Relaxed structures: TiC on BAs(110)

The contact is strained to fit the semiconductor's face, in one or more orientations, and the learned potential PET-MAD chose the terminations. DFT then relaxed each cell, with the semiconductor's middle held.

A periodic cell with two interfaces (As45B42C40Ti48), relaxed in r2SCAN:
175
Lattice="3.3845 4.7864 0 -10.1535 4.7864 0 -2.7358 4.536 33.331" pbc="T T T"
B -5.077 2.393 0
B -1.692 2.393 0
B 1.692 2.393 0
As -6.769 3.59 0
As -3.385 3.59 0
As 0 3.59 0
B -5.077 7.18 0
As -6.769 8.376 0
As -1.692 1.197 1.692
B -6.769 4.786 1.692
B -3.385 4.786 1.692
B 0 4.786 1.692
As -8.461 5.983 1.692
As -5.077 5.983 1.692
As -1.692 5.983 1.692
B -6.769 9.573 1.692
B -1.692 2.393 3.385
As -6.769 3.59 3.385
As -3.385 3.59 3.385
As 0 3.59 3.385
B -8.461 7.18 3.385
B -5.077 7.18 3.385
B -1.692 7.18 3.385
As -6.769 8.376 3.385
As -5.063 5.958 5.037
B -6.775 9.615 5.047
B -6.769 4.779 5.08
B -3.393 4.777 5.064
B 0.001 4.795 5.103
As -8.461 5.975 5.067
As -1.703 5.981 5.069
As 1.682 6.01 5.108
As -6.738 8.286 6.598
B -5.041 7.141 6.692
B -8.471 7.184 6.731
B -1.718 7.172 6.745
B -1.723 2.465 6.787
As -3.437 3.613 6.772
As 0.01 3.639 6.848
As -3.398 8.39 6.798
As -5.06 5.982 8.438
As -1.809 5.96 8.442
B -3.448 4.681 8.548
B -6.725 4.73 8.567
B -0.007 4.718 8.65
As -8.193 6.278 8.577
As 1.411 6.453 8.664
As -6.645 8.912 8.872
Ti -2.236 3.52 10.52
Ti -5.165 4.114 10.493
Ti -3.432 6.42 10.543
Ti -6.424 7.079 10.538
Ti -4.751 9.48 10.548
Ti -0.483 5.877 10.611
Ti -9.416 7.743 10.596
Ti -7.743 10.098 10.685
C -1.876 7.122 11.634
C -4.828 7.684 11.624
C -0.631 4.111 11.697
C -3.59 4.721 11.669
C -6.524 5.285 11.658
C -9.514 5.925 11.675
C 1.062 6.541 11.72
C -7.84 8.281 11.693
Ti -0.782 2.349 13.04
Ti -2.048 5.313 13.012
Ti -4.997 5.91 12.988
Ti -7.958 6.513 13.017
Ti -0.354 7.722 13.003
Ti -3.308 8.306 12.973
Ti -6.274 8.91 13.032
Ti 0.897 4.731 13.055
C -2.157 3.534 14.227
C -5.117 4.13 14.21
C -0.467 5.929 14.229
C -3.42 6.527 14.208
C -6.378 7.122 14.21
C -9.345 7.718 14.235
C -4.691 9.512 14.212
C -7.652 10.109 14.231
Ti -0.607 4.142 15.507
Ti -3.564 4.737 15.488
Ti -6.517 5.332 15.487
Ti 1.087 6.536 15.503
Ti -1.868 7.129 15.48
Ti -4.823 7.726 15.485
Ti -7.791 8.329 15.502
Ti -6.097 10.724 15.497
C -1.993 5.344 16.737
C -4.949 5.947 16.733
C -7.909 6.543 16.738
C -10.875 7.139 16.743
C -0.301 7.738 16.736
C -3.258 8.341 16.733
C -6.218 8.938 16.742
C -9.184 9.532 16.743
Ti -2.116 3.555 17.985
Ti -5.073 4.159 17.98
Ti -0.423 5.95 17.98
Ti -3.381 6.556 17.98
Ti -6.339 7.152 17.986
Ti -9.304 7.744 17.989
Ti -4.648 9.548 17.984
Ti -7.609 10.138 17.982
C -3.518 4.771 19.248
C -0.565 4.154 19.256
C -6.468 5.378 19.255
C 1.136 6.556 19.255
C -1.824 7.158 19.253
C -4.781 7.77 19.255
C -7.754 8.354 19.262
C -6.055 10.748 19.26
Ti -1.934 5.37 20.442
Ti -9.13 9.541 20.442
Ti -4.875 5.995 20.453
Ti -7.844 6.566 20.468
Ti -10.816 7.136 20.455
Ti -0.245 7.766 20.452
Ti -3.201 8.395 20.459
Ti -6.165 8.952 20.472
C -0.414 5.948 21.747
C -3.34 6.611 21.837
C -6.305 7.219 21.825
C -9.28 7.735 21.828
C -1.615 9.014 21.779
C -4.619 9.583 21.79
C -7.613 10.117 21.81
C -2.1 3.535 21.876
Ti -1.775 7.277 22.842
Ti -10.612 8.939 22.847
Ti -3.404 4.828 22.925
Ti -6.361 5.414 22.85
Ti -4.753 7.842 22.948
Ti -6.011 10.716 22.871
Ti -9.027 11.301 22.865
Ti -7.713 8.381 22.982
As -4.621 5.878 24.816
As -0.913 5.884 24.781
B -2.822 9.126 24.804
B -6.119 9.255 24.796
B -9.362 9.394 24.76
As -4.451 10.539 24.936
As -7.697 10.645 24.967
As 0.656 8.19 26.442
As -2.74 8.073 26.549
As -9.466 8.2 26.541
B -4.473 6.924 26.592
B -1.002 6.923 26.588
B -7.804 6.962 26.609
As -6.123 8.155 26.572
B -7.784 11.811 26.644
B -2.73 4.516 28.229
B -2.737 9.306 28.244
As -4.43 5.712 28.26
As -1.041 5.725 28.258
B -6.123 9.344 28.266
B -9.483 9.355 28.259
As -4.422 10.522 28.269
As -7.795 10.554 28.277
B -7.813 6.929 29.946
B -4.428 6.929 29.946
B -1.044 6.929 29.946
As -9.505 8.126 29.946
As -6.12 8.126 29.946
As -2.736 8.126 29.946
B -7.813 11.716 29.946
As -9.505 12.912 29.946
B -2.736 4.536 31.639
As -4.428 5.733 31.639
B -9.505 9.322 31.639
B -6.12 9.322 31.639
B -2.736 9.322 31.639
As -11.197 10.519 31.639
As -7.813 10.519 31.639
As -4.428 10.519 31.639

A periodic cell with two interfaces (As37B33C24Ti33), relaxed in r2SCAN:
127
Lattice="3.3845 4.7864 0 -6.769 4.7864 0 -2.6284 0.9625 32.7759" pbc="T T T"
B -1.692 2.393 0
B 1.692 2.393 0
As -3.385 3.59 0
As 0 3.59 0
B -1.692 7.18 0
As -3.385 8.376 0
As -1.692 1.197 1.692
B -6.769 4.786 1.692
B -3.385 4.786 1.692
B 0 4.786 1.692
As -5.077 5.983 1.692
As -1.692 5.983 1.692
B -1.692 2.393 3.385
As -3.385 3.59 3.385
As 0 3.59 3.385
B -5.077 7.18 3.385
B -1.692 7.18 3.385
As -3.385 8.376 3.385
As -1.699 1.195 5.051
B -6.76 4.783 5.061
B -3.386 4.796 5.074
B -0.006 4.782 5.077
As -5.074 5.985 5.073
As -1.688 5.975 5.082
B -1.714 2.418 6.712
As -3.365 8.347 6.725
As -3.424 3.618 6.788
As 0.025 3.573 6.774
B -1.692 7.137 6.787
B -5.051 7.167 6.759
As -1.69 1.134 8.3
B -6.728 4.827 8.314
As -5.121 6.091 8.533
B -3.526 4.717 8.575
B 0.088 4.658 8.573
As -1.486 6.11 8.623
Ti -1.767 3.562 9.281
As -3.335 8.596 10.066
Ti -4.476 2.965 10.734
Ti 0.586 2.985 10.693
Ti -3.208 5.671 10.682
Ti -1.512 0.868 10.817
C -0.454 1.903 12.148
C -3.87 4.316 12.135
C 1.159 4.299 12.19
C -2.165 6.686 12.169
Ti -2.167 3.119 12.345
Ti -5.585 5.451 12.394
Ti -0.524 5.457 12.418
Ti -3.894 7.886 12.431
C -3.033 1.895 13.804
Ti -4.715 3.087 13.85
C -6.415 4.285 13.83
C -1.342 4.289 13.826
Ti -3.044 5.491 13.844
C -4.739 6.667 13.826
Ti -1.352 0.702 13.866
Ti 0.354 3.082 13.865
C -0.498 1.893 15.389
Ti -2.186 3.091 15.407
C -3.879 4.287 15.386
C 1.198 4.286 15.393
Ti -5.573 5.482 15.417
Ti -0.495 5.488 15.414
C -2.188 6.682 15.382
Ti -3.881 7.873 15.422
Ti -1.341 0.692 16.933
Ti -4.728 3.084 16.92
Ti 0.352 3.09 16.933
Ti -3.036 5.482 16.928
C -3.029 1.893 16.96
C -6.421 4.284 16.977
C -1.342 4.285 16.95
C -4.73 6.676 16.979
Ti -2.178 3.086 18.476
C -3.882 4.294 18.517
Ti -5.579 5.483 18.495
Ti -0.49 5.479 18.487
C -2.201 6.674 18.539
Ti -3.883 7.877 18.506
C -5.565 9.069 18.546
C -7.252 6.68 18.554
Ti -4.726 3.1 19.914
Ti -8.104 5.489 19.974
Ti -3.05 5.455 19.957
Ti -6.408 7.878 19.972
C -3.031 1.913 20.09
C -6.425 4.277 20.227
C -1.315 4.275 20.164
C -4.757 6.67 20.276
Ti -0.647 5.672 21.496
Ti -2.024 2.95 21.623
Ti -3.745 7.717 21.67
Ti -5.737 5.512 21.793
As -4.64 3.267 22.545
As -5.374 9.49 22.465
As -2.952 5.119 22.616
As -0.921 2.243 24.164
B -5.974 5.802 24.227
B 0.868 5.704 24.312
As -4.317 7.041 24.319
B -2.718 5.782 24.523
As -0.93 6.775 24.533
As -6.009 4.594 25.936
B -0.925 3.343 25.98
B -4.308 8.194 26.03
As -6.003 9.325 26.018
B -4.33 3.353 26.076
As -2.633 4.497 26.071
B -5.999 5.747 27.679
B -2.637 5.741 27.722
B 0.755 5.755 27.7
As -7.694 6.939 27.679
As -0.946 6.932 27.735
As -4.315 6.958 27.692
B -4.321 3.356 29.391
B -0.936 3.356 29.391
As -6.013 4.552 29.391
As -2.628 4.552 29.391
B -4.321 8.142 29.391
As -6.013 9.339 29.391
B -6.013 5.749 31.084
B -2.628 5.749 31.084
B 0.756 5.749 31.084
As -7.705 6.945 31.084
As -4.321 6.945 31.084
As -0.936 6.945 31.084
